Computed properties of LiAl2In3S4Se4 (P-4)

This crystal was built from CuIn5S4Se4 (P-42m; itself a constructed crystal) by replacing Cu by Li, then replacing 40% of the In by Al in an ordered pattern.

Method
We optimised the atoms and lattice with plane-wave HSE06 in VASP, keeping the symmetry. We then ran MS2 (GPAW) on the result. For comparison we relaxed it with r2SCAN (VASP) and the machine-learned potential PET-OMAD-S.

Computing times, on virtual CPUs of a shared Intel Xeon server
Method | k-points | One run
HSE06 (VASP) | 3×3×1 | not given
r2SCAN (VASP) | 5×5×2 | not given
MS2 (GPAW) | 5×5×2 | 7 min on 6 CPUs
SCAN+rVV10 (VASP) | 5×5×2 | not given
PBEsol0 (VASP) | 3×3×1 | not given
PET-OMAD-S | n/a | under 1 s on 1 CPU
One run is the wall time to compute the 14-atom cell from scratch, at fixed geometry with those k-points, plus any analysis of its bands, orbitals and charges, which differs between methods. Semilocal runs correct the energies, forces and stresses of HSE06 (VASP) for a coarse k-mesh, and a single run's time leaves them out.

The formation energy's elemental references include the S8 molecule. The HSE06 k-mesh is coarse, which can put its gap about 0.1 eV off.

Structure
The crystal is tetragonal, P-4 (No. 81), with a = 5.513 Å, c = 11.621 Å. Its sites are S 4h (0.234, 0.727, 0.1245); Li 1a (0, 0, 0); Se 4h (0.212, 0.239, 0.3745); In 1d (1/2, 1/2, 1/2), 2g (1/2, 0, 0.2319); Al 2g (0, 1/2, 0.2381). Li has 4 S at 2.45 Å; Al has 2 S at 2.23 and 2 Se at 2.44 Å.

Stability
At 0 K, PET-OMAD-S finds no imaginary vibration in a supercell of 56 atoms. Its HSE06 energy of mixing from LiIn5S4Se4 and LiAl5S4Se4 in the P-42m structure is −10 meV/atom.

Properties
Property | Method and value
Band gap (eV) | HSE06 gives 2.54, r2SCAN gives 1.93, MS2 gives 1.95
Formation energy (eV/atom) | HSE06 gives −0.915, r2SCAN gives −0.973, PET-OMAD-S gives −0.773
Volume per atom (Å³) | HSE06 gives 25.23, r2SCAN gives 25.09, PET-OMAD-S gives 24.38
Bulk modulus (GPa) | PET-OMAD-S gives 30
Harmonic-mean electron mass (m_e) | r2SCAN gives 0.239
Harmonic-mean hole mass (m_e) | r2SCAN gives 1.45

In HSE06 the gap is indirect.